Relaxed point defects in IrInS3 (R3m)

Each is one defect in a periodic cell, named by the atoms that it adds and removes. Nearby atoms may have rearranged, and its site needn't be the most stable one. Unless it was free, the lattice is the bulk crystal's, which may come from another functional.

In in place of one Ir atom (In11Ir9S30, charge -2), relaxed in r2SCAN+rVV10:
50
Lattice="-9.2626 3.2087 0 -1.8525 5.3478 -8.7595 -1.8525 -7.4869 -8.7595" pbc="T T T"
S -7.452 0.051 -16.366
S -11.086 0.03 -16.336
In -5.466 -3.2 -13.925
In -11.017 0.006 -13.907
In -7.342 -0.003 -13.907
In -3.357 0.18 -13.939
S -5.375 -1.008 -12.87
S -7.576 2.182 -12.871
S -3.619 -4.37 -12.789
S -9.182 -1.153 -12.732
S -11.111 1.946 -12.466
S -3.908 2.161 -12.448
S -9.03 -3.04 -10.007
S -11.151 0.031 -9.853
S -11.138 6.154 -9.914
S -5.588 -3.144 -9.844
S -3.748 0.035 -9.814
S -7.41 0.062 -9.841
S -9.278 3.239 -9.8
S -5.591 3.247 -9.8
Ir -7.412 -4.222 -8.678
Ir -3.753 -4.231 -8.693
Ir -9.27 -1.013 -8.722
Ir -5.584 -1.028 -8.661
Ir -1.877 -1.048 -8.676
Ir -3.741 2.148 -8.632
Ir -7.44 2.172 -8.647
Ir -9.281 5.355 -8.615
Ir -5.605 5.387 -8.634
S -1.883 -5.266 -7.657
S -7.424 -2.086 -7.635
S -3.721 -2.117 -7.631
S -9.298 1.103 -7.628
S -5.598 1.101 -7.603
S -1.88 1.061 -7.604
S -7.419 4.299 -7.582
S -3.76 4.289 -7.588
In -3.723 -2.216 -5.155
In -1.783 0.945 -5.161
In -7.729 -1.972 -5.132
In -9.268 0.556 -5.14
In -5.565 1.037 -5.133
In -7.368 4.178 -5.126
S -9.211 2.938 -4.104
S -3.676 -0.044 -3.993
S -5.448 3.199 -3.944
S -7.213 0.024 -3.683
S -2.162 1.241 -1.227
S -5.586 1.09 -1.03
In -9.293 3.265 -0.522
